Relaxed structures from a DFT study of Pd at the coincidence interface of Cu(111) with N-terminated WC-type TaN(0001)

They can include metastable forms and reference structures, such as a clean host or a free molecule. Learned potentials proposed many of the starting structures, and made any amorphous part.

A periodic cell (Cu83N36PdTa27), relaxed in r2SCAN with the first 30 atoms held:
147
Lattice="7.5849 4.3791 0 -7.5849 4.3791 0 0 0 23.9352" pbc="T T T"
Ta 0.839 1.458 19.832
Ta -1.682 2.921 19.832
Ta 3.375 2.921 19.832
Ta -4.218 4.385 19.832
Ta 0.839 4.386 19.832
Ta 5.896 4.386 19.832
Ta -1.69 5.837 19.832
Ta 3.367 5.837 19.832
Ta 0.846 7.3 19.832
N -3.373 2.922 20.979
N 1.684 2.921 20.979
N -0.844 7.301 20.979
N -0.844 1.462 21.097
N -5.901 4.381 21.088
N -0.844 4.381 21.088
N 4.212 4.381 21.088
N -3.372 5.841 21.097
N 1.684 5.841 21.097
Cu 0.449 0.778 22.65
Cu -0.899 2.923 22.65
Cu 4.158 2.923 22.65
Cu -4.611 5.063 22.65
Cu 0.446 5.063 22.65
Cu 5.502 5.063 22.65
Cu -2.079 5.157 22.65
Cu 2.977 5.157 22.65
Cu 1.63 7.302 22.65
Cu -3.373 2.922 22.855
Cu 1.684 2.921 22.855
Cu -0.844 7.301 22.855
Cu -2.102 2.17 0.836
Cu 0.398 2.197 0.838
Cu 2.955 2.169 0.837
Cu -5.902 4.381 0.772
Cu -3.357 4.398 0.838
Cu -0.845 4.38 0.772
Cu 1.699 4.397 0.837
Cu 4.213 4.381 0.772
Cu 6.756 4.397 0.837
Cu 0.427 6.548 0.837
Cu -2.131 6.575 0.838
Cu 2.926 6.576 0.839
Cu -0.845 1.462 2.898
Cu 1.682 1.456 2.878
Cu -4.641 3.658 2.879
Cu -2.103 3.651 2.877
Cu 0.418 3.656 2.878
Cu 2.957 3.652 2.877
Cu 5.474 3.656 2.878
Cu -3.373 5.841 2.904
Cu -0.848 5.832 2.879
Cu 1.683 5.841 2.903
Cu 4.209 5.835 2.877
Cu 0.426 8.03 2.876
Cu 0.424 0.733 4.94
Cu -3.372 2.926 4.94
Cu -0.839 2.926 4.939
Cu 1.694 2.925 4.94
Cu 4.22 2.925 4.948
Cu -4.635 5.116 4.949
Cu -2.106 5.11 4.948
Cu 0.424 5.11 4.947
Cu 2.954 5.115 4.946
Cu 5.479 5.113 4.94
Cu -0.84 7.297 4.94
Cu 1.686 7.305 4.946
Cu -2.112 2.204 6.989
Cu 0.44 2.2 6.99
Cu 2.966 2.197 7.013
Cu -5.897 4.387 6.997
Cu -3.373 4.392 7.013
Cu -0.838 4.382 6.997
Cu 1.695 4.393 7.009
Cu 4.221 4.386 6.996
Cu 6.745 4.37 6.989
Cu -2.105 6.564 7.013
Cu 0.433 6.566 7.01
Cu 2.945 6.574 7.01
Cu 1.739 1.446 9.067
Pd -0.837 1.465 9.144
Cu -4.647 3.649 9.064
Cu 5.441 3.622 9.067
Cu -2.111 3.705 9.066
Cu 0.426 3.689 9.059
Cu 2.957 3.67 9.063
Cu -3.366 5.844 9.126
Cu -0.825 5.833 9.064
Cu 1.691 5.844 9.124
Cu 4.189 5.827 9.059
Cu 0.455 8.015 9.058
Cu -3.364 2.918 10.987
Cu 1.681 2.924 10.987
Cu -0.836 7.311 10.987
Cu 0.479 0.765 11.243
Cu 4.152 2.914 11.194
Cu -0.892 2.955 11.244
Cu -4.589 5.062 11.194
Cu 0.455 5.081 11.193
Cu 5.482 5.053 11.243
Cu -2.077 5.176 11.194
Cu 2.969 5.154 11.194
Cu 1.647 7.294 11.194
N -0.843 1.464 12.768
N -5.899 4.386 12.753
N -0.844 4.384 12.753
N 4.215 4.384 12.752
N -3.372 5.844 12.758
N 1.685 5.844 12.759
N -3.369 2.925 12.867
N 1.685 2.921 12.867
N -0.846 7.305 12.867
Ta 0.841 1.46 14.02
Ta -1.682 2.923 14.02
Ta 3.375 2.923 14.015
Ta -4.216 4.386 14.016
Ta 0.841 4.386 14.016
Ta 5.898 4.385 14.02
Ta -1.688 5.839 14.015
Ta 3.368 5.838 14.016
Ta 0.848 7.302 14.016
N -0.843 1.463 15.509
N -3.371 2.922 15.51
N 1.685 2.922 15.51
N -5.9 4.381 15.505
N -0.843 4.382 15.505
N 4.213 4.382 15.505
N -3.371 5.842 15.504
N 1.685 5.842 15.505
N -0.843 7.301 15.51
Ta 0.843 1.462 16.925
Ta -1.686 2.922 16.926
Ta 3.37 2.922 16.924
Ta -4.214 4.382 16.924
Ta 0.842 4.382 16.924
Ta 5.899 4.381 16.926
Ta -1.686 5.842 16.924
Ta 3.371 5.842 16.924
Ta 0.842 7.301 16.924
N -0.844 1.462 18.345
N -3.372 2.922 18.338
N 1.685 2.922 18.338
N -5.9 4.381 18.343
N -0.844 4.382 18.343
N 4.213 4.381 18.343
N -3.372 5.841 18.344
N 1.684 5.841 18.344
N -0.844 7.301 18.338

A periodic cell (Cu83N36PdTa27), relaxed in r2SCAN with the first 30 atoms held:
147
Lattice="7.5849 4.3791 0 -7.5849 4.3791 0 0 0 23.9352" pbc="T T T"
Ta 0.839 1.458 19.832
Ta -1.682 2.921 19.832
Ta 3.375 2.921 19.832
Ta -4.218 4.385 19.832
Ta 0.839 4.386 19.832
Ta 5.896 4.386 19.832
Ta -1.69 5.837 19.832
Ta 3.367 5.837 19.832
Ta 0.846 7.3 19.832
N -3.373 2.922 20.979
N 1.684 2.921 20.979
N -0.844 7.301 20.979
N -0.844 1.462 21.097
N -5.901 4.381 21.088
N -0.844 4.381 21.088
N 4.212 4.381 21.088
N -3.372 5.841 21.097
N 1.684 5.841 21.097
Cu 0.449 0.778 22.65
Cu -0.899 2.923 22.65
Cu 4.158 2.923 22.65
Cu -4.611 5.063 22.65
Cu 0.446 5.063 22.65
Cu 5.502 5.063 22.65
Cu -2.079 5.157 22.65
Cu 2.977 5.157 22.65
Cu 1.63 7.302 22.65
Cu -3.373 2.922 22.855
Cu 1.684 2.921 22.855
Cu -0.844 7.301 22.855
Cu -2.104 2.171 0.836
Cu 0.396 2.198 0.836
Cu 2.952 2.171 0.836
Cu -5.903 4.381 0.772
Cu -3.36 4.398 0.837
Cu -0.847 4.382 0.77
Cu 1.698 4.399 0.835
Cu 4.211 4.382 0.772
Cu 6.753 4.397 0.838
Cu 0.425 6.55 0.836
Cu -2.133 6.578 0.838
Cu 2.925 6.579 0.838
Cu -0.848 1.463 2.897
Cu 1.676 1.457 2.875
Cu -4.643 3.66 2.883
Cu -2.106 3.655 2.874
Cu 0.413 3.66 2.874
Cu 2.952 3.656 2.874
Cu 5.469 3.659 2.883
Cu -3.38 5.846 2.898
Cu -0.852 5.838 2.875
Cu 1.682 5.844 2.897
Cu 4.208 5.839 2.879
Cu 0.423 8.03 2.878
Cu 0.418 0.73 4.938
Cu -3.37 2.93 4.947
Cu -0.845 2.927 4.935
Cu 1.685 2.927 4.933
Cu 4.207 2.932 4.947
Cu -4.643 5.121 4.948
Cu -2.119 5.122 4.933
Cu 0.419 5.12 4.935
Cu 2.952 5.12 4.94
Cu 5.479 5.12 4.947
Cu -0.846 7.302 4.945
Cu 1.685 7.304 4.947
Cu -2.096 2.202 7.017
Cu 0.419 2.17 6.977
Cu 2.95 2.203 7.021
Cu -5.9 4.382 6.993
Cu -3.384 4.401 7.009
Cu -0.87 4.407 6.951
Cu 1.701 4.405 6.98
Cu 4.22 4.396 6.993
Cu 6.738 4.386 7.011
Cu -2.122 6.581 7.009
Cu 0.428 6.574 7.015
Cu 2.952 6.578 7.013
Cu -0.866 1.43 9.132
Cu 1.71 1.427 9.069
Cu -4.655 3.658 9.066
Cu -2.146 3.684 9.06
Pd 0.389 3.658 9.056
Cu 2.985 3.683 9.066
Cu 5.456 3.654 9.066
Cu 4.228 5.835 9.063
Cu -3.377 5.854 9.132
Cu -0.856 5.871 9.055
Cu 1.703 5.882 9.131
Cu 0.428 8.054 9.062
Cu -3.373 2.922 10.993
Cu 1.716 2.914 11.018
Cu -0.836 7.309 10.992
Cu 0.453 0.782 11.192
Cu -0.907 2.904 11.227
Cu 4.179 2.916 11.203
Cu -4.591 5.067 11.202
Cu 0.474 5.086 11.23
Cu 5.504 5.061 11.201
Cu -2.065 5.155 11.187
Cu 2.985 5.161 11.191
Cu 1.64 7.314 11.199
N -0.843 1.464 12.76
N -5.898 4.385 12.752
N -0.842 4.386 12.754
N 4.214 4.384 12.753
N -3.371 5.842 12.762
N 1.685 5.843 12.761
N -3.373 2.923 12.868
N 1.69 2.923 12.879
N -0.842 7.302 12.867
Ta 0.841 1.457 14.018
Ta -1.68 2.923 14.018
Ta 3.379 2.923 14.02
Ta -4.214 4.386 14.016
Ta 0.841 4.385 14.02
Ta 5.899 4.385 14.017
Ta -1.687 5.837 14.016
Ta 3.371 5.837 14.016
Ta 0.849 7.302 14.017
N -0.842 1.462 15.506
N -3.37 2.922 15.51
N 1.687 2.921 15.513
N -5.899 4.382 15.504
N -0.843 4.381 15.505
N 4.215 4.382 15.505
N -3.37 5.841 15.507
N 1.686 5.842 15.505
N -0.842 7.301 15.51
Ta 0.843 1.462 16.925
Ta -1.686 2.922 16.925
Ta 3.371 2.922 16.925
Ta -4.214 4.381 16.924
Ta 0.843 4.381 16.925
Ta 5.9 4.381 16.924
Ta -1.685 5.841 16.924
Ta 3.371 5.841 16.924
Ta 0.842 7.301 16.924
N -0.843 1.462 18.345
N -3.372 2.921 18.338
N 1.685 2.922 18.339
N -5.9 4.381 18.343
N -0.844 4.381 18.344
N 4.213 4.381 18.343
N -3.371 5.841 18.345
N 1.685 5.841 18.344
N -0.843 7.301 18.338

A periodic cell (Cu83N36PdTa27), relaxed in r2SCAN with the first 30 atoms held:
147
Lattice="7.5849 4.3791 0 -7.5849 4.3791 0 0 0 23.9352" pbc="T T T"
Ta 0.839 1.458 19.832
Ta -1.682 2.921 19.832
Ta 3.375 2.921 19.832
Ta -4.218 4.385 19.832
Ta 0.839 4.386 19.832
Ta 5.896 4.386 19.832
Ta -1.69 5.837 19.832
Ta 3.367 5.837 19.832
Ta 0.846 7.3 19.832
N -3.373 2.922 20.979
N 1.684 2.921 20.979
N -0.844 7.301 20.979
N -0.844 1.462 21.097
N -5.901 4.381 21.088
N -0.844 4.381 21.088
N 4.212 4.381 21.088
N -3.372 5.841 21.097
N 1.684 5.841 21.097
Cu 0.449 0.778 22.65
Cu -0.899 2.923 22.65
Cu 4.158 2.923 22.65
Cu -4.611 5.063 22.65
Cu 0.446 5.063 22.65
Cu 5.502 5.063 22.65
Cu -2.079 5.157 22.65
Cu 2.977 5.157 22.65
Cu 1.63 7.302 22.65
Cu -3.373 2.922 22.855
Cu 1.684 2.921 22.855
Cu -0.844 7.301 22.855
Cu -2.097 2.164 0.835
Cu 0.403 2.192 0.838
Cu 2.959 2.164 0.834
Cu -5.896 4.376 0.77
Cu -3.352 4.392 0.836
Cu -0.839 4.376 0.771
Cu 1.705 4.392 0.836
Cu 4.217 4.375 0.771
Cu 6.761 4.393 0.837
Cu 0.431 6.544 0.835
Cu -2.124 6.571 0.837
Cu 2.932 6.57 0.837
Cu 1.69 1.446 2.875
Cu -0.836 1.453 2.9
Cu -4.629 3.645 2.875
Cu -2.091 3.642 2.874
Cu 0.426 3.648 2.878
Cu 2.965 3.64 2.874
Cu 5.485 3.647 2.878
Cu -3.362 5.831 2.894
Cu -0.836 5.825 2.877
Cu 1.693 5.83 2.898
Cu 4.22 5.822 2.876
Cu 0.438 8.022 2.874
Cu 0.436 0.72 4.94
Cu -3.353 2.905 4.934
Cu -0.828 2.911 4.944
Cu 1.7 2.909 4.938
Cu 4.233 2.909 4.936
Cu -4.619 5.098 4.934
Cu -2.089 5.099 4.936
Cu 0.438 5.099 4.947
Cu 2.965 5.092 4.94
Cu 5.494 5.098 4.948
Cu -0.821 7.29 4.941
Cu 1.704 7.287 4.938
Cu -2.08 2.175 7.01
Cu 0.434 2.175 7.006
Cu 2.979 2.176 6.99
Cu -5.878 4.365 6.975
Cu -3.347 4.368 6.99
Cu -0.823 4.37 6.992
Cu 1.704 4.365 7.011
Cu 4.239 4.357 6.99
Cu 6.768 4.373 7.014
Cu 2.971 6.537 6.994
Cu -2.077 6.555 6.995
Cu 0.458 6.557 7.013
Cu 1.708 1.434 9.018
Cu -4.626 3.592 9.002
Cu 4.253 5.792 9.049
Cu -0.822 1.445 9.123
Cu 0.42 3.628 9.057
Cu 2.982 3.638 9.055
Cu 5.496 3.633 9.055
Cu -2.079 3.65 9.057
Cu -3.313 5.838 9.056
Cu -0.792 5.814 9.054
Cu 1.715 5.806 9.117
Cu 0.464 8.033 9.065
Cu -3.33 2.844 10.984
Cu 1.699 2.905 10.983
Cu -0.818 7.285 10.989
Pd -4.568 5.024 11.112
Cu 0.436 0.75 11.198
Cu -0.872 2.895 11.189
Cu 4.215 2.922 11.183
Cu 0.478 5.035 11.185
Cu 5.529 5.045 11.187
Cu -2.01 5.132 11.173
Cu 2.997 5.115 11.184
Cu 1.639 7.231 11.189
N -0.842 4.389 12.749
N -0.844 1.463 12.758
N -5.929 4.383 12.791
N 4.214 4.383 12.75
N 1.678 5.844 12.757
N -3.364 5.864 12.797
N -3.369 2.915 12.868
N 1.68 2.929 12.868
N -0.847 7.307 12.871
Ta 0.836 1.464 14.022
Ta -1.684 2.93 14.012
Ta 3.37 2.928 14.02
Ta -4.22 4.39 14.015
Ta 0.838 4.388 14.016
Ta 5.892 4.391 14.017
Ta -1.685 5.839 14.019
Ta 3.363 5.843 14.012
Ta 0.842 7.298 14.021
N -0.847 1.465 15.505
N -3.375 2.927 15.508
N 1.683 2.925 15.513
N -5.901 4.384 15.509
N -0.846 4.383 15.505
N 4.212 4.385 15.503
N -3.375 5.843 15.51
N 1.684 5.843 15.507
N -0.846 7.304 15.512
Ta 0.84 1.464 16.926
Ta -1.689 2.923 16.923
Ta 3.368 2.924 16.926
Ta -4.216 4.383 16.926
Ta 0.84 4.383 16.925
Ta 5.897 4.383 16.924
Ta -1.688 5.843 16.926
Ta 3.369 5.843 16.923
Ta 0.84 7.302 16.926
N -0.845 1.463 18.344
N -3.373 2.922 18.338
N 1.684 2.923 18.339
N -5.901 4.382 18.344
N -0.845 4.382 18.343
N 4.212 4.383 18.343
N -3.373 5.842 18.345
N 1.684 5.842 18.344
N -0.845 7.302 18.338

A periodic cell (Cu83N36PdTa27), relaxed in r2SCAN with the first 30 atoms held:
147
Lattice="7.5849 4.3791 0 -7.5849 4.3791 0 0 0 23.9352" pbc="T T T"
Ta 0.839 1.458 19.832
Ta -1.682 2.921 19.832
Ta 3.375 2.921 19.832
Ta -4.218 4.385 19.832
Ta 0.839 4.386 19.832
Ta 5.896 4.386 19.832
Ta -1.69 5.837 19.832
Ta 3.367 5.837 19.832
Ta 0.846 7.3 19.832
N -3.373 2.922 20.979
N 1.684 2.921 20.979
N -0.844 7.301 20.979
N -0.844 1.462 21.097
N -5.901 4.381 21.088
N -0.844 4.381 21.088
N 4.212 4.381 21.088
N -3.372 5.841 21.097
N 1.684 5.841 21.097
Cu 0.449 0.778 22.65
Cu -0.899 2.923 22.65
Cu 4.158 2.923 22.65
Cu -4.611 5.063 22.65
Cu 0.446 5.063 22.65
Cu 5.502 5.063 22.65
Cu -2.079 5.157 22.65
Cu 2.977 5.157 22.65
Cu 1.63 7.302 22.65
Cu -3.373 2.922 22.855
Cu 1.684 2.921 22.855
Cu -0.844 7.301 22.855
Cu -2.102 2.17 0.835
Cu 0.398 2.197 0.834
Cu 2.955 2.17 0.833
Cu -5.901 4.38 0.77
Cu -3.357 4.397 0.835
Cu -0.846 4.382 0.77
Cu 1.7 4.397 0.833
Cu 4.213 4.382 0.77
Cu 6.756 4.397 0.836
Cu 0.426 6.549 0.835
Cu -2.13 6.576 0.836
Cu 2.927 6.576 0.836
Cu -0.843 1.464 2.893
Cu 1.682 1.454 2.869
Cu -4.639 3.655 2.877
Cu -2.103 3.653 2.875
Cu 0.416 3.658 2.869
Cu 2.957 3.653 2.868
Cu 5.476 3.658 2.876
Cu -3.375 5.843 2.894
Cu -0.849 5.837 2.877
Cu 1.684 5.84 2.894
Cu 4.211 5.836 2.876
Cu 0.427 8.029 2.875
Cu 0.425 0.732 4.933
Cu -3.368 2.923 4.946
Cu -0.841 2.928 4.935
Cu 1.689 2.924 4.922
Cu 4.219 2.928 4.933
Cu -4.635 5.111 4.935
Cu -2.114 5.118 4.938
Cu 0.42 5.114 4.934
Cu 2.955 5.114 4.935
Cu 5.489 5.12 4.938
Cu -0.84 7.303 4.946
Cu 1.689 7.294 4.938
Cu -2.09 2.203 7.014
Cu 0.421 2.19 6.979
Cu 2.965 2.193 6.979
Cu -5.895 4.362 6.969
Cu -3.377 4.391 7.014
Cu -0.859 4.399 6.968
Cu 1.688 4.394 6.978
Cu 4.241 4.398 6.968
Cu 6.754 4.393 7.012
Cu -2.111 6.577 7.013
Cu 0.431 6.565 7.012
Cu 2.955 6.562 7.015
Cu 1.702 1.412 8.968
Cu 0.374 3.675 8.968
Cu 2.997 3.692 8.967
Cu -0.826 1.475 9.125
Cu -4.652 3.641 9.063
Cu -2.104 3.682 9.062
Cu 5.475 3.661 9.058
Cu -0.837 5.837 9.058
Cu 1.693 5.833 9.125
Cu 4.243 5.834 9.063
Cu -3.377 5.85 9.125
Cu 0.435 8.04 9.057
Pd 1.69 2.927 10.918
Cu -3.367 2.926 10.99
Cu -0.839 7.305 10.988
Cu 0.44 0.736 11.184
Cu -0.912 2.928 11.196
Cu 4.213 2.936 11.184
Cu -4.595 5.05 11.195
Cu 0.42 5.105 11.184
Cu 5.521 5.079 11.193
Cu -2.089 5.166 11.193
Cu 2.995 5.179 11.196
Cu 1.64 7.29 11.194
N -0.851 1.465 12.764
N -5.896 4.377 12.756
N -0.851 4.385 12.756
N 4.218 4.392 12.755
N -3.369 5.837 12.764
N 1.689 5.849 12.764
N -3.371 2.924 12.87
N 1.685 2.924 12.912
N -0.843 7.303 12.87
Ta 0.837 1.452 14.021
Ta -1.679 2.924 14.016
Ta 3.383 2.923 14.021
Ta -4.217 4.387 14.017
Ta 0.837 4.392 14.021
Ta 5.899 4.383 14.019
Ta -1.686 5.841 14.019
Ta 3.368 5.836 14.016
Ta 0.844 7.302 14.018
N -0.843 1.463 15.507
N -3.371 2.922 15.51
N 1.685 2.922 15.518
N -5.899 4.381 15.505
N -0.844 4.382 15.506
N 4.214 4.383 15.505
N -3.372 5.841 15.507
N 1.686 5.842 15.507
N -0.843 7.302 15.512
Ta 0.843 1.463 16.926
Ta -1.687 2.922 16.925
Ta 3.37 2.922 16.926
Ta -4.214 4.381 16.925
Ta 0.842 4.381 16.927
Ta 5.899 4.382 16.925
Ta -1.686 5.842 16.925
Ta 3.371 5.842 16.925
Ta 0.842 7.301 16.925
N -0.844 1.462 18.345
N -3.372 2.922 18.338
N 1.685 2.922 18.339
N -5.9 4.381 18.343
N -0.844 4.382 18.343
N 4.213 4.382 18.343
N -3.372 5.841 18.345
N 1.685 5.841 18.345
N -0.844 7.301 18.338

A slab (Cu83N36PdTa27), relaxed in r2SCAN with the first 30 atoms held:
147
Lattice="7.5849 4.3791 0 -7.5849 4.3791 0 0 0 35.15" pbc="T T F"
Ta 0.838 1.462 13.418
Ta -1.683 2.925 13.418
Ta 3.374 2.925 13.418
Ta -4.218 4.389 13.418
Ta 0.839 4.39 13.418
Ta 5.895 4.39 13.418
Ta -1.69 5.841 13.418
Ta 3.366 5.841 13.418
Ta 0.846 7.304 13.418
N -3.373 2.926 14.565
N 1.684 2.925 14.565
N -0.845 7.305 14.565
N -0.845 1.466 14.683
N -5.901 4.385 14.675
N -0.845 4.385 14.675
N 4.212 4.385 14.675
N -3.373 5.845 14.683
N 1.684 5.845 14.683
Cu 0.448 0.782 16.236
Cu -0.899 2.927 16.236
Cu 4.157 2.927 16.236
Cu -4.612 5.067 16.236
Cu 0.445 5.067 16.236
Cu 5.502 5.067 16.236
Cu -2.08 5.161 16.236
Cu 2.977 5.161 16.236
Cu 1.629 7.306 16.236
Cu -3.373 2.926 16.441
Cu 1.684 2.925 16.441
Cu -0.845 7.305 16.441
N -0.844 1.464 6.495
N -3.372 2.924 6.496
N 1.684 2.924 6.496
N -5.901 4.383 6.495
N -0.844 4.383 6.495
N 4.213 4.383 6.495
N -3.372 5.843 6.495
N 1.684 5.843 6.495
N -0.844 7.303 6.496
Ta 0.84 1.467 7.539
Ta -1.688 2.926 7.539
Ta 3.368 2.927 7.539
Ta -4.217 4.386 7.539
Ta 0.84 4.386 7.539
Ta 5.896 4.386 7.539
Ta -1.688 5.846 7.539
Ta 3.368 5.846 7.539
Ta 0.84 7.306 7.539
N -0.845 1.466 9.103
N -3.373 2.926 9.104
N 1.683 2.926 9.104
N -5.902 4.386 9.103
N -0.845 4.386 9.103
N 4.211 4.386 9.103
N -3.373 5.845 9.103
N 1.683 5.845 9.103
N -0.845 7.305 9.104
Ta 0.841 1.466 10.509
Ta -1.688 2.926 10.509
Ta 3.369 2.926 10.509
Ta -4.216 4.385 10.509
Ta 0.841 4.385 10.509
Ta 5.897 4.385 10.509
Ta -1.687 5.845 10.509
Ta 3.369 5.845 10.509
Ta 0.84 7.305 10.509
N -0.845 1.466 11.931
N -3.373 2.926 11.925
N 1.683 2.926 11.925
N -5.901 4.385 11.931
N -0.845 4.385 11.931
N 4.212 4.385 11.931
N -3.373 5.845 11.931
N 1.683 5.845 11.931
N -0.845 7.305 11.925
Cu -5.903 4.384 18.298
Cu -0.847 4.384 18.298
Cu 4.21 4.384 18.298
Cu -2.104 2.175 18.365
Cu 0.396 2.199 18.365
Cu 2.953 2.174 18.366
Cu -3.36 4.4 18.365
Cu 1.697 4.4 18.365
Cu 6.754 4.4 18.365
Cu -2.132 6.579 18.365
Cu 0.424 6.553 18.365
Cu 2.925 6.579 18.365
Cu -0.848 1.465 20.436
Cu 1.678 1.457 20.411
Cu -4.643 3.659 20.412
Cu -2.105 3.656 20.412
Cu 0.413 3.66 20.411
Cu 2.953 3.656 20.411
Cu 5.47 3.66 20.412
Cu -3.375 5.844 20.435
Cu -0.85 5.837 20.412
Cu 1.681 5.845 20.435
Cu 4.207 5.837 20.412
Cu 0.424 8.034 20.412
Cu 0.419 0.735 22.485
Cu -3.374 2.925 22.476
Cu -0.846 2.927 22.485
Cu 1.682 2.925 22.473
Cu 4.21 2.927 22.485
Cu -4.64 5.114 22.485
Cu -2.109 5.114 22.488
Cu 0.416 5.114 22.485
Cu 2.947 5.114 22.485
Cu 5.472 5.114 22.488
Cu -0.846 7.304 22.476
Cu 1.682 7.307 22.488
Cu -2.107 2.197 24.549
Cu 0.421 2.198 24.548
Cu 2.948 2.197 24.547
Cu -3.373 4.387 24.549
Cu 1.684 4.386 24.547
Cu 6.741 4.387 24.549
Cu -2.109 6.577 24.549
Cu 0.42 6.575 24.549
Cu 2.948 6.575 24.549
Cu -5.901 4.39 24.552
Cu -0.841 4.385 24.552
Cu 4.209 4.385 24.552
Cu -0.842 1.469 26.612
Cu 1.683 1.461 26.61
Cu -4.638 3.654 26.605
Cu -2.111 3.658 26.605
Cu 0.414 3.66 26.61
Cu 2.952 3.659 26.61
Cu 5.477 3.658 26.605
Cu -3.377 5.848 26.612
Cu -0.847 5.847 26.605
Cu 1.683 5.842 26.612
Cu 4.213 5.846 26.605
Cu 0.419 8.034 26.605
Cu -3.376 2.925 28.647
Cu -0.848 7.305 28.647
Cu 0.398 0.7 28.662
Cu -0.888 2.927 28.662
Cu 4.248 2.927 28.662
Cu -4.622 5.079 28.662
Cu -2.114 5.116 28.651
Cu 0.395 5.149 28.662
Cu 2.966 5.148 28.662
Cu 5.475 5.116 28.65
Cu 1.68 7.302 28.651
Pd 1.68 2.925 28.753

A slab (Cu83N36PdTa27), relaxed in r2SCAN with the first 30 atoms held:
147
Lattice="7.5849 4.3791 0 -7.5849 4.3791 0 0 0 35.15" pbc="T T F"
Ta 0.838 1.462 13.418
Ta -1.683 2.925 13.418
Ta 3.374 2.925 13.418
Ta -4.218 4.389 13.418
Ta 0.839 4.39 13.418
Ta 5.895 4.39 13.418
Ta -1.69 5.841 13.418
Ta 3.366 5.841 13.418
Ta 0.846 7.304 13.418
N -3.373 2.926 14.565
N 1.684 2.925 14.565
N -0.845 7.305 14.565
N -0.845 1.466 14.683
N -5.901 4.385 14.675
N -0.845 4.385 14.675
N 4.212 4.385 14.675
N -3.373 5.845 14.683
N 1.684 5.845 14.683
Cu 0.448 0.782 16.236
Cu -0.899 2.927 16.236
Cu 4.157 2.927 16.236
Cu -4.612 5.067 16.236
Cu 0.445 5.067 16.236
Cu 5.502 5.067 16.236
Cu -2.08 5.161 16.236
Cu 2.977 5.161 16.236
Cu 1.629 7.306 16.236
Cu -3.373 2.926 16.441
Cu 1.684 2.925 16.441
Cu -0.845 7.305 16.441
N -0.844 1.464 6.496
N -3.372 2.924 6.496
N 1.685 2.924 6.496
N -5.9 4.383 6.496
N -0.844 4.384 6.496
N 4.213 4.383 6.496
N -3.372 5.843 6.496
N 1.685 5.843 6.496
N -0.844 7.303 6.496
Ta 0.84 1.467 7.539
Ta -1.688 2.927 7.539
Ta 3.368 2.927 7.539
Ta -4.217 4.386 7.539
Ta 0.84 4.386 7.539
Ta 5.897 4.386 7.539
Ta -1.688 5.846 7.539
Ta 3.368 5.846 7.539
Ta 0.84 7.306 7.539
N -0.845 1.466 9.103
N -3.373 2.926 9.104
N 1.683 2.926 9.104
N -5.902 4.386 9.103
N -0.845 4.386 9.103
N 4.212 4.386 9.104
N -3.373 5.845 9.103
N 1.683 5.846 9.103
N -0.845 7.305 9.104
Ta 0.841 1.466 10.509
Ta -1.688 2.926 10.509
Ta 3.369 2.926 10.509
Ta -4.216 4.385 10.509
Ta 0.841 4.385 10.509
Ta 5.897 4.385 10.509
Ta -1.687 5.845 10.509
Ta 3.369 5.845 10.509
Ta 0.84 7.305 10.509
N -0.845 1.466 11.931
N -3.373 2.926 11.925
N 1.683 2.926 11.925
N -5.901 4.385 11.931
N -0.845 4.385 11.931
N 4.212 4.385 11.93
N -3.373 5.845 11.931
N 1.683 5.845 11.931
N -0.845 7.305 11.925
Cu -5.903 4.385 18.298
Cu -0.846 4.384 18.298
Cu 4.211 4.385 18.298
Cu -2.104 2.175 18.365
Cu 0.397 2.2 18.364
Cu 2.954 2.176 18.367
Cu -3.36 4.402 18.366
Cu 1.698 4.402 18.366
Cu 6.754 4.401 18.364
Cu -2.131 6.579 18.366
Cu 0.425 6.554 18.367
Cu 2.925 6.58 18.366
Cu -0.846 1.467 20.432
Cu 1.68 1.459 20.411
Cu -4.645 3.662 20.413
Cu -2.104 3.657 20.41
Cu 0.415 3.662 20.41
Cu 2.956 3.658 20.413
Cu 5.471 3.66 20.411
Cu -3.375 5.846 20.441
Cu -0.85 5.835 20.413
Cu 1.682 5.846 20.441
Cu 4.207 5.838 20.411
Cu 0.425 8.035 20.41
Cu 0.422 0.737 22.481
Cu -3.377 2.931 22.471
Cu -0.844 2.931 22.48
Cu 1.69 2.931 22.47
Cu 4.216 2.931 22.492
Cu -4.641 5.119 22.492
Cu -2.108 5.113 22.492
Cu 0.419 5.113 22.492
Cu 2.952 5.119 22.492
Cu 5.474 5.116 22.481
Cu -0.843 7.3 22.471
Cu 1.681 7.31 22.492
Cu -2.125 2.211 24.524
Cu 0.442 2.212 24.524
Cu 6.743 4.368 24.525
Cu 2.956 2.204 24.554
Cu -5.902 4.392 24.561
Cu -3.376 4.392 24.554
Cu -0.842 4.385 24.561
Cu 1.693 4.392 24.554
Cu 4.219 4.392 24.561
Cu -2.104 6.573 24.555
Cu 0.422 6.573 24.554
Cu 2.946 6.584 24.554
Pd -0.842 1.472 26.637
Cu 1.724 1.47 26.626
Cu 5.46 3.628 26.627
Cu -4.634 3.661 26.623
Cu -2.124 3.694 26.626
Cu 0.441 3.694 26.626
Cu 2.951 3.661 26.623
Cu 4.177 5.849 26.627
Cu -3.37 5.851 26.623
Cu -0.841 5.85 26.623
Cu 1.687 5.85 26.623
Cu 0.442 8.007 26.626
Cu 0.451 0.722 28.719
Cu -3.369 2.929 28.67
Cu 1.683 2.929 28.671
Cu 4.204 2.926 28.678
Cu -0.844 2.966 28.719
Cu -4.628 5.113 28.677
Cu -2.107 5.129 28.677
Cu 0.419 5.129 28.677
Cu 2.941 5.113 28.678
Cu 5.447 5.102 28.72
Cu -0.843 7.312 28.671
Cu 1.694 7.305 28.677
